Relaxed point defects in Cd2Ta2O7 (Fd-3m)

Each is one defect in a periodic cell, named by the atoms that it adds and removes. Nearby atoms may have rearranged, and its site needn't be the most stable one. Unless it was free, the lattice is the bulk crystal's, which may come from another functional.

One interstitial Si atom (Cd16O56SiTa16, charge +2), loosely relaxed in r2SCAN:
89
Lattice="0 10.3915 0 -10.3915 0 0 0 0 10.3915" pbc="T T T"
Ta -2.574 2.706 0.019
Ta -0.023 5.323 0.012
Ta -7.716 7.83 0.049
Ta -5.045 10.347 0.002
O -6.222 8.949 0.732
O -1.467 4.179 0.771
Si -0.25 0.48 1.161
O -4.01 3.287 1.233
O -0.663 6.848 1.177
O -5.935 1.182 1.276
O -7.065 6.403 1.268
O -3.918 6.495 1.252
O -3.594 9.732 1.252
O -9.285 4.574 1.423
O -1.632 1.458 1.468
O -8.849 8.575 1.471
O -9.332 1.295 1.751
O -6.709 3.755 1.778
O -0.878 9.607 2.123
Ta -5.313 2.601 2.518
Ta -7.814 5.19 2.575
Cd -2.647 5.259 2.591
Cd -5.2 7.744 2.587
Ta -10.265 7.856 2.651
Cd -7.723 10.363 2.729
Ta -2.664 0.061 2.797
Cd -10.389 2.905 2.872
O -3.936 1.352 3.249
O -9.097 6.512 3.33
O -1.347 7.236 3.747
O -6.583 1.85 3.835
O -4.609 3.882 3.796
O -8.51 3.918 3.936
O -6.52 5.873 3.863
O -6.432 9.042 3.931
O -3.349 9.097 3.886
O -1.405 4.058 4.011
O -9.584 9.085 4.106
O -1.434 0.803 4.197
O -3.9 6.457 4.401
O -9.179 1.349 4.65
Ta -7.788 2.603 5.215
Cd -2.643 2.642 5.225
Ta -5.21 5.171 5.152
Ta -2.606 7.724 5.17
Cd -7.749 7.775 5.207
Cd -5.245 10.362 5.238
Cd -10.352 5.165 5.259
Ta -0.011 10.386 5.332
O -1.325 9.035 5.848
O -6.453 3.862 5.891
O -7.018 1.279 6.449
O -3.855 4.44 6.392
O -1.865 6.395 6.372
O -5.906 6.466 6.447
O -3.922 8.441 6.426
O -3.94 1.3 6.454
O -9.028 3.364 6.546
O -9.014 6.442 6.463
O -9.145 9.728 6.736
O -0.631 1.173 6.833
O -6.473 9.071 7.048
O -1.247 3.856 7.071
Cd -0.069 7.555 7.607
Cd -2.761 10.27 7.623
Ta -2.599 5.13 7.732
Ta -7.653 0.036 7.802
Cd -5.177 2.6 7.766
Cd -7.753 5.194 7.814
Ta -5.209 7.737 7.773
Ta -10.305 2.666 7.867
O -3.893 6.426 8.423
O -8.859 1.455 8.578
O -1.568 8.735 8.651
O -6.26 0.72 9.04
O -3.299 3.835 9.02
O -6.414 3.923 9.049
O -1.297 5.858 9.011
O -4.459 9.045 9.044
O -6.484 7.052 9.073
O -9.589 4.034 9.163
O -8.27 9.206 9.205
O -1.12 2.152 9.288
Cd -0.054 10.074 9.333
O -9.107 6.641 9.736
O -3.676 1.233 9.772
Cd -7.734 2.617 10.288
Cd -5.196 5.23 10.345
Cd -2.652 7.704 10.274

One interstitial Si atom (Cd16O56SiTa16, charge +4), loosely relaxed in r2SCAN:
89
Lattice="0 10.3915 0 -10.3915 0 0 0 0 10.3915" pbc="T T T"
Ta -10.321 5.155 0.012
Ta -2.47 2.518 0.084
O -6.713 9.303 0.605
O -1.216 3.833 0.819
O -9.29 8.505 1.03
O -6.081 1.474 1.105
O -3.835 3.174 1.346
O -3.869 6.49 1.298
O -0.731 6.494 1.292
O -7.093 6.687 1.328
O -4.146 9.606 1.352
O -1.828 1.156 1.49
O -9.086 4.589 1.453
O -9.61 1.036 1.594
O -6.442 4.112 1.813
O -1.303 9.261 1.899
Si -0.424 0.253 2.375
Ta -5.299 2.713 2.51
Ta -10.374 7.737 2.512
Cd -2.641 5.205 2.631
Ta -7.71 5.378 2.624
Cd -5.206 7.714 2.615
Cd -7.629 10.388 2.596
Cd -10.294 3.066 2.739
Ta -3.05 10.342 2.661
O -8.93 6.825 3.318
O -4.157 1.262 3.371
O -9.813 9.586 3.416
O -6.732 1.987 3.674
O -1.306 0.704 3.767
O -4.537 3.881 3.86
O -6.39 5.965 3.92
O -1.202 7.182 3.887
O -6.411 9.08 3.909
O -1.369 4.032 4.039
O -8.499 4.168 4.009
O -3.296 9.05 3.965
O -9.305 1.573 4.518
O -3.769 6.434 4.515
Ta -7.822 2.685 5.143
Ta -5.122 5.17 5.219
Cd -7.658 7.757 5.228
Ta -10.371 0.077 5.276
Cd -2.592 2.654 5.262
Cd -10.372 5.224 5.315
Ta -2.506 7.709 5.277
Cd -5.201 10.37 5.272
O -1.185 9.08 5.821
O -6.429 3.876 5.877
O -8.914 9.674 6.178
O -7.081 1.268 6.301
O -3.851 1.291 6.491
O -3.813 4.436 6.509
O -1.791 6.43 6.539
O -9.018 6.495 6.494
O -5.828 6.466 6.515
O -0.703 1.268 6.562
O -9 3.307 6.626
O -3.761 8.462 6.566
O -6.376 9.068 7.034
O -1.213 3.841 7.178
Ta -7.693 10.366 7.616
Cd -5.132 2.638 7.696
Cd -7.679 5.247 7.731
Cd -10.376 7.667 7.773
Ta -5.12 7.751 7.817
Cd -2.632 10.35 7.79
Ta -10.304 2.588 7.859
Ta -2.558 5.109 7.866
O -9.016 1.183 8.47
O -3.826 6.445 8.541
O -8.494 8.991 8.822
O -6.389 0.774 8.862
O -6.33 4 8.974
O -1.364 8.95 8.966
O -1.228 5.815 9.13
O -6.438 7.101 9.108
O -4.518 9.09 9.124
O -1.177 1.784 9.2
O -3.164 3.795 9.16
O -9.563 3.716 9.295
O -9.022 6.389 9.676
O -3.793 1.213 9.825
Cd -10.284 10.242 9.939
Cd -7.599 2.707 10.183
Ta -5.273 0.064 10.276
Cd -5.142 5.269 10.35
Cd -2.599 7.715 10.328
Ta -7.82 7.844 10.3

One interstitial Si atom (Cd16O56SiTa16), loosely relaxed in r2SCAN:
89
Lattice="0 10.3915 0 -10.3915 0 0 0 0 10.3915" pbc="T T T"
Ta -2.577 2.619 0.021
Ta -7.739 7.757 0.01
O -1.352 4.036 0.731
O -6.321 8.975 0.716
O -3.687 9.676 1.214
Si -9.143 0.501 1.264
O -5.785 1.209 1.295
O -9.153 2.113 1.28
O -3.961 3.326 1.253
O -9.154 4.764 1.282
O -6.995 6.408 1.254
O -3.914 6.469 1.274
O -0.788 6.661 1.254
O -8.985 8.287 1.398
O -1.901 1.458 1.453
O -6.59 3.807 1.863
O -1.095 9.263 2.118
Ta -2.57 0.041 2.628
Ta -5.227 2.568 2.555
Ta -7.805 5.191 2.594
Cd -2.658 5.237 2.598
Cd -5.158 7.709 2.603
Cd -0.179 2.926 2.657
Ta -10.361 7.775 2.658
Cd -7.483 10.188 2.886
O -3.933 1.277 3.35
O -9.077 6.463 3.416
O -8.537 3.855 3.85
O -6.523 1.869 3.874
O -4.508 3.873 3.852
O -6.476 5.889 3.851
O -1.315 7.028 3.891
O -3.291 9.061 3.852
O -1.428 4.009 3.993
O -1.357 0.768 4.061
O -6.295 8.917 4.081
O -9.646 9.003 4.082
O -3.908 6.456 4.45
O -9.126 1.27 4.588
Ta -7.82 2.574 5.173
Cd -2.654 2.58 5.173
Ta -5.21 5.152 5.155
Cd -0.041 5.22 5.229
Cd -7.792 7.725 5.22
Ta -2.625 7.767 5.153
Cd -5.143 10.372 5.249
Ta -0.021 10.372 5.261
O -6.513 3.886 5.866
O -1.348 9.06 5.894
O -3.904 4.436 6.444
O -5.93 6.468 6.436
O -3.944 8.471 6.443
O -7.055 1.286 6.467
O -3.914 1.313 6.489
O -9.091 3.335 6.483
O -9.109 6.474 6.48
O -1.921 6.462 6.465
O -0.691 1.246 6.654
O -9.176 9.71 6.688
O -1.286 3.898 7.099
O -6.532 9.075 7.088
Cd -7.78 5.225 7.713
Cd -0.076 7.709 7.681
Ta -5.248 7.766 7.745
Cd -2.703 10.34 7.679
Ta -7.769 0.044 7.831
Ta -10.362 2.628 7.817
Cd -5.206 2.568 7.774
Ta -2.643 5.156 7.751
O -8.932 1.462 8.525
O -3.967 6.427 8.457
O -1.533 8.906 8.841
O -6.329 0.725 9.042
O -6.413 3.989 8.97
O -6.539 7.02 9.022
O -4.481 9.02 9.049
O -3.304 3.859 9.063
O -9.68 4.031 9.086
O -1.386 5.952 9.056
O -1.189 1.975 9.204
O -8.317 9.222 9.25
O -9.175 6.648 9.617
O -3.748 1.228 9.692
Cd -0.337 10.145 10.018
Cd -7.798 2.968 10.237
Cd -5.168 5.208 10.346
Ta -0.069 5.337 10.35
Cd -2.722 7.713 10.294
Ta -5.119 10.346 10.367

One interstitial Si atom (Cd16O56SiTa16, charge +3, atomic moments summing to 0.7 μB), loosely relaxed in r2SCAN:
89
Lattice="0 10.3915 0 -10.3915 0 0 0 0 10.3915" pbc="T T T"
Ta -0.032 5.326 0.022
Ta -7.748 7.857 0.039
Ta -5.047 10.341 0.005
O -6.254 8.971 0.735
O -1.447 4.137 0.761
Si -0.31 0.477 1.242
O -5.942 1.202 1.248
O -3.975 3.235 1.222
O -0.68 6.807 1.214
O -7.088 6.432 1.266
O -3.931 6.479 1.275
O -3.627 9.707 1.274
O -9.264 4.559 1.405
O -1.655 1.435 1.478
O -8.88 8.598 1.471
O -9.341 1.241 1.679
O -6.673 3.785 1.752
O -0.928 9.55 2.025
Ta -5.304 2.609 2.504
Ta -7.793 5.199 2.56
Cd -2.652 5.243 2.601
Cd -5.218 7.734 2.594
Ta -10.257 7.831 2.669
Cd -7.695 10.337 2.7
Ta -2.709 0.042 2.827
Cd -10.371 2.941 2.823
O -3.959 1.339 3.265
O -9.099 6.494 3.337
O -6.592 1.842 3.8
O -4.599 3.889 3.776
O -1.352 7.265 3.77
O -8.51 3.916 3.914
O -6.513 5.874 3.858
O -6.442 9.029 3.943
O -3.382 9.094 3.928
O -1.394 4.047 4.014
O -9.622 9.089 4.089
O -1.424 0.754 4.158
O -3.886 6.455 4.43
O -9.188 1.346 4.621
Ta -5.204 5.165 5.15
Ta -7.789 2.594 5.173
Cd -2.624 2.636 5.233
Ta -2.604 7.731 5.199
Cd -7.748 7.764 5.219
Cd -5.236 10.351 5.232
Cd -10.351 5.186 5.25
Ta -0.011 10.386 5.345
O -6.449 3.844 5.866
O -1.328 9.046 5.903
O -7.024 1.275 6.426
O -3.934 1.298 6.44
O -3.846 4.442 6.393
O -1.85 6.405 6.399
O -9.018 3.346 6.534
O -5.907 6.45 6.457
O -9.034 6.458 6.473
O -3.916 8.435 6.467
O -9.138 9.741 6.738
O -0.624 1.199 6.823
O -1.244 3.866 7.095
O -6.477 9.053 7.056
Cd -5.174 2.618 7.727
Ta -2.603 5.147 7.738
Cd -0.072 7.568 7.671
Cd -2.79 10.272 7.656
Ta -7.611 0.04 7.781
Cd -7.739 5.217 7.789
Ta -5.211 7.716 7.79
Ta -10.286 2.71 7.851
O -3.917 6.397 8.458
O -8.845 1.461 8.602
O -1.517 8.827 8.792
O -6.231 0.723 9.012
O -3.273 3.796 8.995
O -6.393 3.951 9.019
O -1.319 5.878 9.035
O -9.599 4.054 9.146
O -6.517 7.069 9.075
O -4.46 9.018 9.067
O -8.307 9.253 9.222
Cd -0.007 10.237 9.188
O -1.054 2.055 9.325
O -9.141 6.666 9.737
O -3.643 1.188 9.76
Cd -7.682 2.637 10.248
Cd -2.649 7.715 10.341
Ta -2.563 2.688 10.373
Cd -5.208 5.245 10.35
